Relaxed structures from a DFT study of Cl at the Σ3 (110) twist grain boundary in bcc Mo

They can include metastable forms and reference structures, such as a clean host or a free molecule. Learned potentials proposed many of the starting structures, and made any amorphous part.

A periodic cell (1 Cl and 155 Mo atoms), relaxed in r2SCAN with the first 24 atoms held:
156
Lattice="7.7178 5.4573 0 -7.7178 5.4573 0 -1.2939 -1.0299 29.1011" pbc="T T T"
Mo -3.859 4.106 0.008
Mo 3.859 4.106 0.008
Mo -3.859 6.834 0.008
Mo 3.859 6.834 0.008
Mo -1.278 2.285 0.075
Mo 1.276 3.164 0.08
Mo -1.278 5.014 0.075
Mo 6.44 5.014 0.075
Mo -6.442 5.892 0.08
Mo 1.276 5.893 0.08
Mo -1.278 7.742 0.075
Mo 1.276 8.621 0.08
Mo -3.873 1.317 26.81
Mo 1.288 2.204 26.816
Mo -3.873 4.046 26.81
Mo 3.845 4.046 26.81
Mo -6.43 4.932 26.816
Mo 1.288 4.933 26.816
Mo -3.873 6.774 26.81
Mo 1.288 7.661 26.816
Mo -1.293 0.379 26.88
Mo -1.293 3.108 26.88
Mo -1.293 5.836 26.88
Mo -1.293 8.565 26.88
Mo 0 1.362 2.288
Mo 2.575 2.275 2.272
Mo -2.575 3.182 2.275
Mo -0.001 4.089 2.285
Mo -5.142 5.004 2.274
Mo 2.575 5.005 2.274
Mo -2.572 5.911 2.268
Mo 5.143 5.91 2.271
Mo 0 6.818 2.288
Mo 2.572 7.732 2.269
Mo -2.575 8.636 2.273
Mo 0 9.548 2.284
Mo -1.286 2.275 4.502
Mo 1.287 3.18 4.499
Mo -3.859 4.093 4.484
Mo 3.858 4.091 4.492
Mo -1.291 5 4.505
Mo 6.43 5.004 4.498
Mo -6.432 5.911 4.502
Mo 1.287 5.907 4.499
Mo -3.863 6.816 4.499
Mo 3.86 6.825 4.5
Mo -1.289 7.732 4.499
Mo 1.291 8.639 4.502
Mo -0.001 1.365 6.732
Mo 2.576 2.281 6.725
Mo -2.571 3.181 6.745
Mo 0.002 4.093 6.727
Mo -5.149 5.001 6.745
Mo 2.569 4.997 6.733
Mo -2.577 5.914 6.732
Mo 5.135 5.906 6.714
Mo -0.001 6.821 6.726
Mo 2.575 7.73 6.727
Mo -2.576 8.64 6.726
Mo -0.003 9.543 6.717
Mo -1.308 2.273 8.937
Mo 6.419 4.995 8.914
Mo -6.418 5.9 8.93
Mo 1.282 3.172 8.972
Mo -3.86 4.094 8.952
Mo 3.853 4.095 8.958
Mo -1.282 5.007 8.957
Mo 1.29 5.916 8.951
Mo -3.866 6.824 8.959
Mo 3.862 6.822 8.96
Mo -1.291 7.727 8.958
Mo 1.28 8.636 8.959
Mo 2.593 2.281 11.186
Mo -2.6 3.221 11.161
Mo -0.007 4.116 11.181
Mo -5.104 4.995 11.159
Mo 2.572 5.01 11.181
Mo -2.567 5.92 11.183
Mo 5.123 5.91 11.175
Mo -0.003 6.81 11.168
Mo 2.564 7.722 11.183
Mo -2.592 8.627 11.183
Mo 0.006 9.568 11.156
Cl -0.188 1.097 11.553
Mo -1.27 2.315 13.371
Mo 1.316 3.203 13.391
Mo -1.274 5.015 13.378
Mo 6.389 4.979 13.447
Mo -6.432 5.879 13.37
Mo 1.284 5.906 13.392
Mo -3.868 6.795 13.447
Mo 3.856 6.824 13.447
Mo -1.275 7.741 13.375
Mo 1.27 8.626 13.379
Mo -3.864 4.078 13.458
Mo 3.858 4.08 13.456
Mo 0.002 1.32 15.685
Mo -2.577 2.216 15.73
Mo -0.005 4.04 15.682
Mo -2.583 4.952 15.742
Mo -5.144 5.841 15.742
Mo -0.004 6.775 15.683
Mo -2.582 7.674 15.744
Mo 0.004 9.502 15.694
Mo -5.138 3.102 15.753
Mo 2.582 3.113 15.756
Mo 5.133 4.95 15.76
Mo 2.579 5.84 15.759
Mo -1.287 0.396 17.948
Mo 1.28 2.214 17.942
Mo -1.29 3.12 17.942
Mo -3.858 4.03 17.948
Mo -6.432 4.945 17.946
Mo 1.278 4.945 17.945
Mo -1.287 5.848 17.944
Mo 1.283 7.673 17.947
Mo -1.286 8.579 17.946
Mo 3.855 4.03 17.96
Mo -3.858 6.763 17.955
Mo 3.856 6.757 17.961
Mo -0.003 1.305 20.16
Mo -2.574 2.217 20.166
Mo -5.149 3.121 20.168
Mo 2.567 3.121 20.167
Mo -0.004 4.033 20.16
Mo -2.573 4.944 20.167
Mo 5.147 4.943 20.17
Mo -5.148 5.848 20.165
Mo 2.569 5.849 20.167
Mo -0.005 6.762 20.16
Mo -2.573 7.672 20.166
Mo -0.004 9.49 20.161
Mo -1.29 0.392 22.402
Mo -3.862 1.305 22.397
Mo 1.279 2.208 22.395
Mo -1.29 3.121 22.402
Mo -3.862 4.034 22.396
Mo 3.856 4.034 22.395
Mo -6.439 4.938 22.396
Mo 1.278 4.937 22.397
Mo -1.29 5.85 22.402
Mo -3.862 6.763 22.396
Mo 1.279 7.666 22.395
Mo -1.289 8.578 22.404
Mo -0.007 1.305 24.619
Mo -2.574 2.208 24.618
Mo -5.152 3.123 24.607
Mo 2.566 3.123 24.608
Mo -7.725 4.033 24.618
Mo -0.007 4.033 24.618
Mo -2.576 4.936 24.617
Mo 5.142 4.936 24.619
Mo -5.151 5.852 24.607
Mo 2.567 5.852 24.606
Mo -0.007 6.762 24.619
Mo -2.575 7.665 24.618

A periodic cell (1 Cl and 156 Mo atoms), relaxed in r2SCAN with the first 24 atoms held:
157
Lattice="7.7178 5.4573 0 -7.7178 5.4573 0 -1.2939 -1.0299 29.1011" pbc="T T T"
Mo -3.859 4.106 0.008
Mo 3.859 4.106 0.008
Mo -3.859 6.834 0.008
Mo 3.859 6.834 0.008
Mo -1.278 2.285 0.075
Mo 1.276 3.164 0.08
Mo -1.278 5.014 0.075
Mo 6.44 5.014 0.075
Mo -6.442 5.892 0.08
Mo 1.276 5.893 0.08
Mo -1.278 7.742 0.075
Mo 1.276 8.621 0.08
Mo -3.873 1.317 26.81
Mo 1.288 2.204 26.816
Mo -3.873 4.046 26.81
Mo 3.845 4.046 26.81
Mo -6.43 4.932 26.816
Mo 1.288 4.933 26.816
Mo -3.873 6.774 26.81
Mo 1.288 7.661 26.816
Mo -1.293 0.379 26.88
Mo -1.293 3.108 26.88
Mo -1.293 5.836 26.88
Mo -1.293 8.565 26.88
Mo -0.004 1.372 2.276
Mo 2.571 2.286 2.261
Mo -2.578 3.191 2.262
Mo -0.004 4.101 2.275
Mo -5.147 5.014 2.263
Mo 2.57 5.014 2.263
Mo -2.578 5.92 2.261
Mo 5.14 5.919 2.261
Mo -0.005 6.829 2.275
Mo 2.57 7.744 2.261
Mo -2.578 8.648 2.262
Mo -0.004 9.558 2.275
Mo -1.297 2.295 4.48
Mo 1.28 3.198 4.481
Mo -3.866 4.111 4.474
Mo 3.852 4.111 4.473
Mo -1.297 5.024 4.48
Mo 6.421 5.022 4.481
Mo -6.438 5.925 4.48
Mo 1.28 5.928 4.481
Mo -3.866 6.838 4.474
Mo 3.851 6.839 4.476
Mo -1.296 7.751 4.481
Mo 1.279 8.654 4.481
Mo -0.016 1.387 6.698
Mo 2.564 2.3 6.697
Mo -2.588 3.21 6.702
Mo -0.015 4.121 6.699
Mo -5.156 5.025 6.703
Mo 2.565 5.034 6.701
Mo -2.587 5.94 6.701
Mo 5.131 5.94 6.696
Mo -0.011 6.85 6.705
Mo 2.566 7.762 6.703
Mo -2.587 8.669 6.7
Mo -0.014 9.573 6.7
Mo -1.312 2.305 8.912
Mo 1.267 3.219 8.889
Mo -3.874 4.129 8.935
Mo 3.848 4.135 8.912
Mo -1.306 5.043 8.924
Mo 6.413 5.036 8.925
Mo -6.453 5.936 8.906
Mo 1.276 5.957 8.914
Mo -3.871 6.851 8.918
Mo 3.843 6.859 8.931
Mo -1.302 7.768 8.929
Mo 1.269 8.672 8.931
Mo -0.035 1.397 11.132
Mo 2.502 2.345 11.054
Mo 0.008 4.114 11.071
Mo -5.17 5.047 11.147
Mo 2.563 5.06 11.15
Mo -2.598 5.955 11.136
Mo 5.124 5.954 11.144
Mo -0.014 6.858 11.149
Mo -2.601 8.684 11.145
Mo -0.018 9.59 11.128
Mo -2.592 3.225 11.157
Mo 2.564 7.789 11.154
Mo -4.242 7.083 13.241
Mo -1.029 4.859 13.268
Mo -1.241 7.875 13.324
Mo -1.298 2.277 13.371
Mo 1.25 3.211 13.384
Mo -3.886 4.099 13.429
Mo 3.849 4.217 13.418
Mo 6.417 5.066 13.367
Mo -6.523 5.906 13.36
Mo 1.321 5.98 13.372
Mo 3.849 6.876 13.429
Mo 1.28 8.682 13.38
Cl -2.547 6.142 14.239
Mo 0.011 1.281 15.7
Mo 0.027 6.721 15.716
Mo -0.01 9.461 15.692
Mo -2.575 2.143 15.768
Mo -5.138 3.069 15.757
Mo 2.554 3.099 15.784
Mo 0.048 3.978 15.757
Mo 5.132 4.936 15.756
Mo -5.16 5.805 15.763
Mo 2.575 5.805 15.774
Mo -2.627 7.781 15.849
Mo -2.518 4.721 15.963
Mo -1.279 0.356 17.974
Mo 1.294 2.174 17.987
Mo -1.258 3.053 18.014
Mo -3.882 3.969 18.023
Mo 3.848 4.011 18.004
Mo -6.429 4.91 17.956
Mo 1.282 4.912 17.993
Mo -1.284 5.833 18.001
Mo -3.857 6.71 17.984
Mo 3.857 6.721 17.985
Mo 1.27 7.639 17.955
Mo -1.282 8.559 17.982
Mo 0.003 1.266 20.195
Mo -2.572 2.181 20.2
Mo -5.158 3.089 20.197
Mo 2.571 3.09 20.192
Mo -0.003 4.005 20.193
Mo -2.572 4.913 20.203
Mo 5.144 4.917 20.194
Mo -5.15 5.821 20.199
Mo 2.562 5.827 20.197
Mo -0.004 6.737 20.192
Mo -2.575 7.649 20.198
Mo 0 9.463 20.19
Mo -1.288 0.374 22.423
Mo -3.861 1.285 22.416
Mo 1.279 2.193 22.418
Mo -1.289 3.1 22.424
Mo -3.864 4.012 22.417
Mo 3.857 4.018 22.417
Mo -6.438 4.919 22.413
Mo 1.28 4.916 22.417
Mo -1.291 5.831 22.425
Mo -3.862 6.744 22.417
Mo 1.278 7.646 22.416
Mo -1.289 8.562 22.42
Mo -0.007 1.294 24.629
Mo -2.574 2.198 24.63
Mo -5.151 3.114 24.618
Mo 2.566 3.112 24.619
Mo -7.726 4.023 24.631
Mo -0.007 4.024 24.631
Mo -2.575 4.927 24.63
Mo 5.142 4.926 24.628
Mo -5.152 5.842 24.619
Mo 2.566 5.842 24.617
Mo -0.007 6.752 24.63
Mo -2.576 7.656 24.63

A periodic cell (1 Cl and 155 Mo atoms), relaxed in r2SCAN with the first 24 atoms held:
156
Lattice="7.7178 5.4573 0 -7.7178 5.4573 0 -1.2939 -1.0299 29.1011" pbc="T T T"
Mo -3.859 4.106 0.008
Mo 3.859 4.106 0.008
Mo -3.859 6.834 0.008
Mo 3.859 6.834 0.008
Mo -1.278 2.285 0.075
Mo 1.276 3.164 0.08
Mo -1.278 5.014 0.075
Mo 6.44 5.014 0.075
Mo -6.442 5.892 0.08
Mo 1.276 5.893 0.08
Mo -1.278 7.742 0.075
Mo 1.276 8.621 0.08
Mo -3.873 1.317 26.81
Mo 1.288 2.204 26.816
Mo -3.873 4.046 26.81
Mo 3.845 4.046 26.81
Mo -6.43 4.932 26.816
Mo 1.288 4.933 26.816
Mo -3.873 6.774 26.81
Mo 1.288 7.661 26.816
Mo -1.293 0.379 26.88
Mo -1.293 3.108 26.88
Mo -1.293 5.836 26.88
Mo -1.293 8.565 26.88
Mo -0.006 1.377 2.286
Mo 2.569 2.291 2.273
Mo -2.58 3.196 2.272
Mo -0.006 4.105 2.285
Mo -5.149 5.02 2.273
Mo 2.568 5.02 2.273
Mo -2.58 5.924 2.273
Mo 5.138 5.925 2.272
Mo -0.006 6.834 2.285
Mo 2.569 7.748 2.273
Mo -2.58 8.654 2.274
Mo -0.006 9.562 2.285
Mo -1.299 2.304 4.503
Mo 1.277 3.208 4.502
Mo -3.87 4.119 4.496
Mo 3.848 4.12 4.494
Mo -1.299 5.033 4.501
Mo 6.418 5.032 4.501
Mo -6.441 5.936 4.5
Mo 1.276 5.936 4.503
Mo -3.871 6.849 4.495
Mo 3.848 6.849 4.495
Mo -1.299 7.761 4.501
Mo 1.276 8.665 4.501
Mo -0.019 1.404 6.728
Mo 2.558 2.315 6.729
Mo -2.592 3.225 6.729
Mo -0.017 4.133 6.734
Mo -5.16 5.043 6.732
Mo 2.558 5.045 6.732
Mo -2.591 5.952 6.728
Mo 5.125 5.952 6.727
Mo -0.017 6.862 6.732
Mo 2.558 7.771 6.733
Mo -2.592 8.682 6.729
Mo -0.017 9.59 6.731
Mo -1.31 2.331 8.961
Mo 1.262 3.237 8.952
Mo -3.882 4.146 8.966
Mo 3.835 4.144 8.96
Mo -1.312 5.058 8.964
Mo 6.409 5.062 8.956
Mo -6.453 5.968 8.957
Mo 1.263 5.963 8.96
Mo -3.881 6.873 8.966
Mo 3.835 6.877 8.964
Mo -1.308 7.786 8.962
Mo 1.263 8.691 8.96
Mo -0.022 1.436 11.172
Mo 2.546 2.337 11.195
Mo -2.606 3.252 11.197
Mo -0.028 4.164 11.184
Mo -5.175 5.064 11.185
Mo 2.543 5.068 11.187
Mo -2.601 5.972 11.191
Mo 5.116 5.976 11.178
Mo -0.036 6.887 11.186
Mo 2.544 7.796 11.185
Mo -2.594 8.714 11.171
Mo -0.024 9.622 11.176
Mo -1.295 2.376 13.37
Mo 1.234 3.27 13.399
Mo -3.919 4.098 13.436
Mo 3.833 4.144 13.431
Mo -1.312 5.131 13.426
Mo 6.413 5.112 13.374
Mo -6.462 5.983 13.401
Mo 1.25 5.989 13.39
Mo -3.92 6.926 13.361
Mo 3.837 6.862 13.44
Mo -1.309 7.86 13.394
Mo 1.242 8.712 13.388
Cl -2.81 5.049 15.421
Mo -0.04 1.289 15.682
Mo 2.565 3.019 15.749
Mo 0.018 4.011 15.681
Mo 5.119 4.884 15.73
Mo 2.568 5.729 15.745
Mo 0.028 6.763 15.719
Mo -0.028 9.485 15.689
Mo -2.61 2.118 15.759
Mo -5.187 2.957 15.765
Mo -5.143 5.73 15.75
Mo -2.596 7.572 15.765
Mo -1.297 0.329 17.948
Mo 1.269 2.152 17.938
Mo -1.3 3.068 17.934
Mo -6.443 4.889 17.935
Mo 1.27 4.886 17.948
Mo 3.853 6.694 17.95
Mo -1.301 8.53 17.939
Mo -3.872 3.971 17.957
Mo 3.846 3.978 17.951
Mo -1.286 5.806 17.973
Mo -3.863 6.71 17.997
Mo 1.273 7.618 17.96
Mo -5.151 3.081 20.149
Mo -0.015 6.717 20.15
Mo -0.016 1.266 20.151
Mo -2.577 2.17 20.169
Mo 2.565 3.074 20.163
Mo -0.004 3.982 20.166
Mo -2.576 4.898 20.167
Mo 5.139 4.901 20.169
Mo -5.164 5.812 20.176
Mo 2.563 5.802 20.159
Mo -2.581 7.638 20.179
Mo -0.009 9.448 20.163
Mo -1.295 0.364 22.4
Mo -3.869 1.279 22.389
Mo 1.275 2.18 22.398
Mo -1.294 3.091 22.403
Mo -3.864 4.006 22.391
Mo 3.851 4.007 22.396
Mo -6.44 4.907 22.387
Mo 1.271 4.912 22.389
Mo -1.297 5.819 22.399
Mo -3.865 6.734 22.399
Mo 1.277 7.636 22.401
Mo -1.29 8.548 22.396
Mo -0.008 1.288 24.616
Mo -2.578 2.193 24.619
Mo -5.155 3.108 24.605
Mo 2.563 3.11 24.605
Mo -7.729 4.02 24.621
Mo -0.009 4.02 24.619
Mo -2.576 4.921 24.617
Mo 5.141 4.922 24.616
Mo -5.154 5.835 24.609
Mo 2.566 5.834 24.611
Mo -0.008 6.747 24.617
Mo -2.578 7.649 24.62

A periodic cell (1 Cl and 155 Mo atoms), relaxed in r2SCAN with the first 24 atoms held:
156
Lattice="7.7178 5.4573 0 -7.7178 5.4573 0 -1.2939 -1.0299 29.1011" pbc="T T T"
Mo -3.859 4.106 0.008
Mo 3.859 4.106 0.008
Mo -3.859 6.834 0.008
Mo 3.859 6.834 0.008
Mo -1.278 2.285 0.075
Mo 1.276 3.164 0.08
Mo -1.278 5.014 0.075
Mo 6.44 5.014 0.075
Mo -6.442 5.892 0.08
Mo 1.276 5.893 0.08
Mo -1.278 7.742 0.075
Mo 1.276 8.621 0.08
Mo -3.873 1.317 26.81
Mo 1.288 2.204 26.816
Mo -3.873 4.046 26.81
Mo 3.845 4.046 26.81
Mo -6.43 4.932 26.816
Mo 1.288 4.933 26.816
Mo -3.873 6.774 26.81
Mo 1.288 7.661 26.816
Mo -1.293 0.379 26.88
Mo -1.293 3.108 26.88
Mo -1.293 5.836 26.88
Mo -1.293 8.565 26.88
Mo -0.001 1.349 2.287
Mo 2.573 2.264 2.272
Mo -2.576 3.168 2.273
Mo -0.001 4.077 2.284
Mo -5.144 4.992 2.274
Mo 2.573 4.992 2.274
Mo -2.575 5.896 2.271
Mo 5.144 5.897 2.27
Mo -0.002 6.806 2.287
Mo 2.573 7.72 2.273
Mo -2.576 8.625 2.274
Mo -0.002 9.534 2.283
Mo -1.29 2.252 4.5
Mo 1.285 3.156 4.502
Mo -3.862 4.069 4.494
Mo 3.857 4.071 4.491
Mo -1.292 4.98 4.502
Mo 6.427 4.98 4.502
Mo -6.434 5.882 4.496
Mo 1.284 5.882 4.499
Mo -3.864 6.797 4.497
Mo 3.854 6.796 4.497
Mo -1.292 7.709 4.499
Mo 1.285 8.613 4.501
Mo -0.002 1.331 6.734
Mo 2.57 2.237 6.723
Mo -2.581 3.146 6.726
Mo -0.008 4.058 6.732
Mo -5.146 4.968 6.736
Mo 2.567 4.962 6.738
Mo -2.579 5.873 6.73
Mo 5.137 5.876 6.73
Mo -0.005 6.786 6.726
Mo 2.57 7.693 6.727
Mo -2.584 8.603 6.734
Mo -0.004 9.514 6.728
Mo 1.284 5.866 8.949
Mo -1.295 7.691 8.948
Mo -1.298 2.224 8.95
Mo 1.278 3.136 8.971
Mo -3.875 4.037 8.953
Mo 3.853 4.049 8.966
Mo -1.298 4.956 8.952
Mo 6.421 4.957 8.956
Mo -6.437 5.86 8.959
Mo -3.863 6.773 8.972
Mo 3.857 6.775 8.969
Mo 1.275 8.584 8.962
Mo -0.013 1.297 11.177
Mo 2.576 2.213 11.17
Mo -2.597 3.13 11.172
Mo 0.001 4.029 11.151
Mo -5.151 4.943 11.18
Mo 2.566 4.948 11.195
Mo -2.587 5.847 11.163
Mo 5.144 5.844 11.194
Mo -0.028 6.771 11.152
Mo 2.565 7.655 11.19
Mo -2.578 8.581 11.188
Mo -0.001 9.495 11.169
Mo -1.257 2.241 13.354
Mo 1.349 3.017 13.365
Mo 6.444 4.913 13.391
Mo -6.454 5.796 13.379
Mo 1.226 5.784 13.38
Mo -3.876 6.784 13.417
Mo -1.272 7.671 13.367
Mo 1.281 8.526 13.382
Mo -3.914 4.028 13.45
Mo 3.868 4.054 13.451
Mo 3.888 6.771 13.453
Cl -1.015 4.721 13.689
Mo 0.022 1.333 15.682
Mo -5.092 3.196 15.742
Mo 0.07 4.036 15.715
Mo -2.546 5.076 15.689
Mo -5.114 5.916 15.744
Mo 2.593 5.917 15.725
Mo 0.048 6.882 15.744
Mo -2.555 7.762 15.735
Mo 0.021 9.551 15.696
Mo -2.566 2.282 15.757
Mo 2.619 3.178 15.756
Mo 5.156 5.024 15.761
Mo -1.26 3.177 17.93
Mo -3.828 4.089 17.938
Mo -6.407 4.996 17.944
Mo 1.311 4.997 17.944
Mo -1.262 5.897 17.933
Mo -3.826 6.809 17.945
Mo 1.307 7.726 17.935
Mo -1.264 0.443 17.953
Mo 1.31 2.264 17.95
Mo 3.877 4.092 17.956
Mo 3.876 6.817 17.955
Mo -1.268 8.638 17.961
Mo 0.015 1.345 20.158
Mo -2.555 2.259 20.164
Mo -5.128 3.164 20.169
Mo 2.589 3.16 20.166
Mo 0.016 4.074 20.157
Mo -2.55 4.984 20.159
Mo 5.162 4.988 20.17
Mo -5.129 5.887 20.164
Mo 2.588 5.895 20.168
Mo 0.016 6.801 20.159
Mo -2.556 7.713 20.163
Mo 0.016 9.528 20.164
Mo -1.277 0.419 22.403
Mo -3.848 1.333 22.395
Mo 1.293 2.236 22.392
Mo -1.276 3.147 22.401
Mo -3.85 4.061 22.394
Mo 3.868 4.061 22.396
Mo -6.425 4.967 22.393
Mo 1.292 4.964 22.394
Mo -1.279 5.876 22.402
Mo -3.848 6.789 22.393
Mo 1.291 7.694 22.395
Mo -1.277 8.605 22.402
Mo 0.001 1.319 24.617
Mo -2.569 2.223 24.618
Mo -5.144 3.138 24.605
Mo 2.574 3.138 24.607
Mo -7.719 4.048 24.619
Mo 0 4.047 24.617
Mo -2.568 4.952 24.618
Mo 5.15 4.951 24.617
Mo -5.145 5.866 24.606
Mo 2.573 5.866 24.607
Mo 0 6.776 24.619
Mo -2.569 7.68 24.618

A slab (1 Cl and 156 Mo atoms), relaxed in r2SCAN with the first 24 atoms held:
157
Lattice="7.7178 5.4573 0 -7.7178 5.4573 0 0 0 39.62" pbc="T T F"
Mo 1.286 2.173 17.513
Mo -3.873 4.019 17.513
Mo 3.845 4.019 17.513
Mo -6.432 4.901 17.513
Mo 1.286 4.902 17.513
Mo -3.873 6.747 17.513
Mo 3.845 6.748 17.513
Mo 1.286 7.63 17.513
Mo -1.294 3.096 17.575
Mo -1.294 5.824 17.575
Mo 6.424 5.825 17.575
Mo -1.294 8.553 17.575
Mo 2.565 3.096 19.814
Mo -5.153 5.824 19.814
Mo 2.565 5.825 19.814
Mo 2.565 8.553 19.814
Mo -0.017 2.171 19.882
Mo -2.57 4.021 19.882
Mo 5.148 4.021 19.882
Mo -0.017 4.9 19.882
Mo -2.57 6.75 19.882
Mo 5.148 6.75 19.882
Mo -0.017 7.628 19.882
Mo -0.017 10.357 19.882
Mo -0.008 1.278 6.501
Mo -2.579 2.185 6.501
Mo 2.565 3.096 6.502
Mo -0.008 4.007 6.501
Mo -2.579 4.913 6.501
Mo 5.138 4.913 6.501
Mo -5.152 5.824 6.502
Mo 2.565 5.824 6.502
Mo -0.008 6.735 6.501
Mo -2.579 7.642 6.501
Mo 2.565 8.553 6.502
Mo -0.008 9.464 6.501
Mo 1.279 2.186 8.62
Mo -1.293 3.096 8.621
Mo -3.866 4.005 8.62
Mo 3.852 4.005 8.62
Mo -6.439 4.915 8.62
Mo 1.279 4.915 8.62
Mo -1.293 5.824 8.621
Mo 6.424 5.824 8.621
Mo -3.866 6.734 8.62
Mo 3.852 6.734 8.62
Mo 1.279 7.643 8.62
Mo -1.293 8.553 8.621
Mo -0.008 1.276 10.859
Mo -2.579 2.186 10.859
Mo 2.565 3.096 10.86
Mo -0.008 4.005 10.859
Mo -2.579 4.915 10.859
Mo 5.139 4.915 10.859
Mo -5.152 5.824 10.86
Mo 2.565 5.824 10.86
Mo -0.008 6.734 10.859
Mo -2.579 7.644 10.859
Mo 2.565 8.553 10.86
Mo -0.008 9.462 10.859
Mo 1.278 2.183 13.091
Mo -1.293 3.096 13.097
Mo -3.864 4.008 13.091
Mo 3.853 4.008 13.091
Mo -6.44 4.912 13.091
Mo 1.277 4.912 13.091
Mo -1.293 5.824 13.097
Mo 6.424 5.824 13.097
Mo -3.864 6.737 13.091
Mo 3.853 6.737 13.091
Mo 1.277 7.641 13.091
Mo -1.293 8.553 13.097
Mo -0.009 1.279 15.316
Mo -2.578 2.184 15.316
Mo 2.565 3.096 15.305
Mo -0.009 4.008 15.316
Mo -2.578 4.913 15.316
Mo 5.14 4.913 15.316
Mo -5.152 5.825 15.305
Mo 2.565 5.824 15.305
Mo -0.009 6.736 15.316
Mo -2.578 7.641 15.316
Mo 2.565 8.553 15.305
Mo -0.009 9.465 15.316
Mo 1.281 1.279 22.078
Mo -1.294 3.095 22.09
Mo 1.281 4.009 22.077
Mo -3.868 4.913 22.078
Mo 3.849 4.913 22.078
Mo -1.293 5.825 22.088
Mo 6.424 5.825 22.088
Mo 1.281 6.737 22.078
Mo -3.868 7.641 22.077
Mo 3.85 7.641 22.076
Mo -1.294 8.553 22.09
Mo 1.281 9.466 22.077
Mo -0.005 2.183 24.304
Mo 2.566 3.096 24.299
Mo -2.582 4.009 24.303
Mo 5.136 4.008 24.305
Mo -0.006 4.913 24.304
Mo -5.152 5.825 24.298
Mo 2.566 5.825 24.297
Mo -2.581 6.737 24.306
Mo 5.136 6.737 24.306
Mo -0.006 7.642 24.304
Mo 2.565 8.553 24.301
Mo -0.006 10.369 24.306
Mo 1.282 1.276 26.535
Mo -1.293 3.096 26.536
Mo 1.282 4.005 26.533
Mo -3.868 4.918 26.535
Mo 3.851 4.915 26.535
Mo -1.295 5.826 26.534
Mo 6.424 5.823 26.534
Mo 1.28 6.733 26.535
Mo -3.867 7.646 26.533
Mo 3.851 7.645 26.53
Mo -1.295 8.554 26.537
Mo 1.281 9.463 26.533
Mo -0.007 2.186 28.759
Mo 2.566 3.095 28.768
Mo -2.579 4.004 28.759
Mo 5.137 4.002 28.77
Mo -0.005 4.918 28.767
Mo -5.15 5.828 28.762
Mo 2.566 5.828 28.756
Mo -2.579 6.736 28.771
Mo 5.138 6.733 28.763
Mo -0.007 7.645 28.758
Mo 2.564 8.554 28.76
Mo -0.009 10.371 28.765
Mo 1.279 1.282 31.008
Mo -1.293 3.094 30.998
Mo 1.264 4.006 30.99
Mo -3.862 4.915 31.007
Mo 3.844 4.906 31.022
Mo -1.288 5.81 30.99
Mo 6.423 5.824 30.994
Mo 1.282 6.738 31.01
Mo -3.867 7.646 31.026
Mo 3.856 7.644 30.997
Mo -1.296 8.544 31.025
Mo 1.279 9.467 30.993
Mo 0.007 2.187 33.13
Mo -2.583 4.022 33.133
Mo -0.008 4.913 33.118
Mo -5.194 5.76 33.131
Mo 2.566 5.835 33.118
Mo 5.128 6.725 33.131
Mo 0.006 7.639 33.116
Mo 2.578 8.563 33.136
Mo -0.015 10.364 33.141
Mo 2.541 3.073 33.174
Mo 5.184 4.072 33.176
Mo -2.603 6.697 33.172
Cl -3.464 8.211 35.078
